Relaxed structures: Pm-3m KMgH3(110) on F-43m GaAs(110)

1 cell of KMgH3(110) on 1 of GaAs(110), with [001] along [1-10]; the film is strained by +0.5% and +0.5% in the plane and +0.0% along its normal. The learned potential PET-MAD placed the film on the substrate, for up to three pairs of terminations. DFT then relaxed up to 6 Å on each side of the interface, with the rest of the substrate held and the rest of the film rigid, and the same atoms of each slab alone.

The interface (12 As, 12 Ga, 21 H, 7 K and 7 Mg atoms), relaxed in r2SCAN+rVV10:
59
Lattice="3.9949 0 0 0 5.6497 0 0 0 56" pbc="T T F"
As 3.987 1.229 6.559
Ga 1.99 2.421 7.228
Ga 3.994 0.015 8.713
As 1.995 4.246 8.812
As 3.994 1.387 10.778
Ga 1.997 2.811 10.81
Ga 0 0 12.792
As 1.998 4.237 12.792
As 0 1.412 14.789
Ga 1.998 2.825 14.789
Ga 0 0 16.787
As 1.998 4.237 16.787
As 0 1.412 18.784
Ga 1.998 2.825 18.784
Ga 0 0 20.782
As 1.998 4.237 20.782
As 0 1.412 22.779
Ga 1.998 2.825 22.779
As 1.993 4.228 24.788
Ga 3.991 5.638 24.761
As 3.976 1.423 26.744
Ga 1.976 2.832 26.805
Ga 0.016 5.525 28.598
As 1.99 4.113 28.883
H 0.323 0.763 30.004
K 2.82 2.213 31.34
Mg 0.869 5.081 31.429
H 2.85 5.102 31.639
H 0.837 3.601 32.705
H 0.854 0.86 32.778
Mg 0.841 2.247 34.164
H 2.839 2.257 34.185
K 2.842 5.077 34.201
H 0.841 0.84 35.588
H 0.841 3.668 35.571
K 2.839 2.249 36.983
Mg 0.841 5.074 36.983
H 2.839 5.074 36.983
H 0.841 0.837 38.388
H 0.841 3.662 38.388
Mg 0.841 2.249 39.792
H 2.839 2.249 39.792
K 2.839 5.074 39.792
H 0.841 0.837 41.197
H 0.841 3.662 41.197
K 2.839 2.249 42.602
Mg 0.841 5.074 42.602
H 2.839 5.074 42.602
H 0.841 0.837 44.007
H 0.841 3.662 44.007
Mg 0.841 2.24 45.427
H 2.837 2.254 45.405
K 2.837 5.049 45.381
H 0.839 0.783 46.68
H 0.838 3.57 46.922
H 2.835 4.897 48.107
Mg 0.84 5.18 48.093
K 2.836 2.155 48.442
H 0.839 0.735 49.449

The strained slab of Pm-3m KMgH3(110) alone (21 H, 7 K and 7 Mg atoms), relaxed in r2SCAN+rVV10:
35
Lattice="3.9949 0 0 0 5.6497 0 0 0 33.6" pbc="T T F"
H 0.833 0.739 7.155
K 2.831 2.131 8.147
H 2.831 4.892 8.462
Mg 0.834 5.169 8.502
H 0.834 3.544 9.634
H 0.834 0.761 9.918
Mg 0.835 2.225 11.164
H 2.832 2.237 11.17
K 2.833 5.033 11.212
H 0.836 0.838 12.609
H 0.836 3.662 12.551
K 2.834 2.241 13.984
Mg 0.836 5.066 13.984
H 2.834 5.066 13.984
H 0.836 0.829 15.389
H 0.836 3.653 15.389
Mg 0.836 2.241 16.794
H 2.834 2.241 16.794
K 2.834 5.066 16.794
H 0.836 0.829 18.198
H 0.836 3.653 18.198
K 2.834 2.241 19.603
Mg 0.836 5.066 19.603
H 2.834 5.066 19.603
H 0.836 0.829 21.008
H 0.836 3.653 21.008
Mg 0.836 2.232 22.428
H 2.832 2.246 22.406
K 2.832 5.04 22.383
H 0.834 0.774 23.681
H 0.833 3.562 23.923
H 2.83 4.889 25.109
Mg 0.835 5.171 25.094
K 2.831 2.146 25.444
H 0.833 0.726 26.451
